Relaxed structures from a DFT study of interstitial H next to interstitial H in ZrO2 (P21/c)

They can include metastable forms, forms that only their symmetry keeps from distorting, and reference structures, such as a clean host or a free molecule. Many lattices were held, and may come from another functional. Learned potentials proposed many of the starting structures, and made any amorphous part.

A supercell with the defect (2 H, 96 O and 48 Zr atoms, charge +1, net moment 1 μB), relaxed in HSE06:
146
Lattice="-4.2917 -10.4497 -5.2508 4.2917 -10.4497 5.2508 -11.1685 5.2249 5.2802" pbc="T T T"
Zr -3.383 -10.251 -3.716
O -4.945 -9.104 -2.74
O -4.489 -11.798 -2.548
O -4.499 -6.564 -2.5
O -2.607 -14.807 -1.845
O -7.775 -9.551 -1.817
O -2.616 -9.574 -1.831
O -2.626 -4.349 -1.832
Zr -6.044 -10.654 -1.525
Zr -6.062 -5.44 -1.511
Zr -3.805 -13.288 -1.119
Zr -8.969 -8.06 -1.084
Zr -3.809 -8.062 -1.099
O -2.086 -17.413 -0.795
O -7.214 -12.172 -0.786
O -2.045 -12.222 -0.826
O -12.404 -6.947 -0.797
O -7.263 -6.938 -0.779
O -2.087 -6.947 -0.815
O -0.289 -19.672 -0.104
O -5.376 -14.408 -0.109
O -0.224 -14.438 -0.114
O -10.537 -9.178 -0.104
O -0.226 -9.193 -0.119
O -5.392 -9.142 -0.119
O -0.231 -3.969 -0.126
O -10.571 -3.941 -0.102
O -5.396 -3.949 -0.106
O -4.718 -11.708 0.02
O -10.081 -6.483 0.138
O -4.924 -6.474 0.133
O -3.055 -13.959 0.8
O -8.213 -8.717 0.83
O -3.058 -8.703 0.792
O -13.393 -3.487 0.818
O -8.226 -3.495 0.814
O -3.068 -3.507 0.822
Zr -1.366 -18.061 1.129
Zr -1.345 -12.846 1.105
Zr -6.296 -12.719 1.059
Zr -11.639 -7.619 1.12
Zr -6.489 -7.607 1.1
Zr -1.347 -7.614 1.102
Zr -6.499 -2.385 1.105
Zr -1.342 -2.397 1.107
Zr -11.634 -2.434 1.185
Zr 0.899 -15.463 1.528
Zr -4.252 -15.44 1.542
H -8.639 -12.987 1.463
Zr -4.256 -10.232 1.511
Zr 0.891 -10.238 1.527
Zr -9.388 -5.016 1.55
Zr -4.247 -5.008 1.548
Zr 0.908 -5.013 1.52
Zr -4.244 0.226 1.531
Zr -9.387 -10.225 1.558
O -2.543 -16.565 1.845
O -2.52 -11.346 1.831
O -12.826 -6.113 1.84
O -7.674 -6.101 1.846
O -2.532 -6.103 1.848
O -7.691 -0.886 1.847
O -2.537 -0.889 1.83
O -7.718 -11.356 1.879
O -5.805 -14.292 2.54
O -0.663 -14.334 2.514
O -10.954 -9.111 2.535
O -5.84 -9.104 2.531
O -0.664 -9.103 2.504
O -10.96 -3.886 2.538
O -5.81 -3.868 2.522
O -0.658 -3.887 2.504
O -5.816 1.344 2.519
O -5.379 -17.014 2.76
O -10.517 -11.842 2.772
O -5.295 -11.758 2.777
O -0.201 -11.797 2.756
O -10.503 -6.572 2.769
O -5.353 -6.568 2.765
O -0.198 -6.568 2.752
O -10.511 -1.356 2.777
O -5.358 -1.337 2.758
O -3.479 -14.777 3.437
O 1.648 -9.575 3.432
O -3.484 -9.54 3.427
O -8.648 0.878 3.448
O -8.66 -14.756 3.457
O -8.647 -9.61 3.5
O -8.631 -4.338 3.451
O -3.498 -4.332 3.509
Zr -6.924 -15.89 3.741
Zr -12.083 -10.674 3.746
Zr -1.775 -10.664 3.723
Zr -6.861 -10.573 3.7
Zr -6.918 -5.447 3.748
Zr -1.754 -5.438 3.742
Zr -12.075 -0.217 3.748
Zr -6.931 -0.208 3.744
H -7.659 -13.088 3.838
Zr -12.079 -5.464 3.759
Zr -4.682 -2.789 4.117
Zr -10.007 -13.346 4.2
Zr -4.667 -13.283 4.167
Zr 0.457 -13.295 4.159
Zr -9.846 -8.059 4.185
Zr 0.471 -8.055 4.154
Zr -4.647 -8.043 4.168
Zr -9.829 -2.841 4.19
Zr -9.831 2.384 4.186
O -8.051 -12.342 4.332
O -2.97 -12.158 4.474
O 2.176 -12.201 4.459
O -8.112 -6.963 4.463
O -2.949 -6.942 4.474
O -8.101 -1.733 4.476
O -6.23 -9.161 5.149
O -1.099 -9.169 5.138
O -6.182 -3.967 5.166
O -10.928 -11.754 5.4
O -5.858 -11.703 5.385
O -0.64 -11.714 5.382
O -10.925 -6.508 5.406
O -5.798 -6.501 5.397
O -0.627 -6.489 5.384
O -10.935 -1.278 5.402
O -5.765 -1.275 5.395
O -10.944 3.94 5.378
O -9.08 -8.727 6.081
O -3.918 -8.711 6.082
O 1.225 -8.719 6.06
O -9.062 -3.519 6.075
O -9.065 1.722 6.067
O -3.989 -3.307 6.229
Zr -7.375 -7.636 6.363
Zr -2.192 -7.614 6.363
Zr -7.369 -2.394 6.364
Zr -5.111 -10.228 6.794
Zr -5.172 -5.087 6.837
O -8.528 -11.338 7.039
O -8.552 -6.129 7.108
O -3.395 -6.049 7.059
O -8.537 -0.896 7.091
O -6.675 -9.107 7.776
O -6.719 -3.911 7.798
O -6.212 -6.565 8.009
Zr -7.836 -5.486 9.007
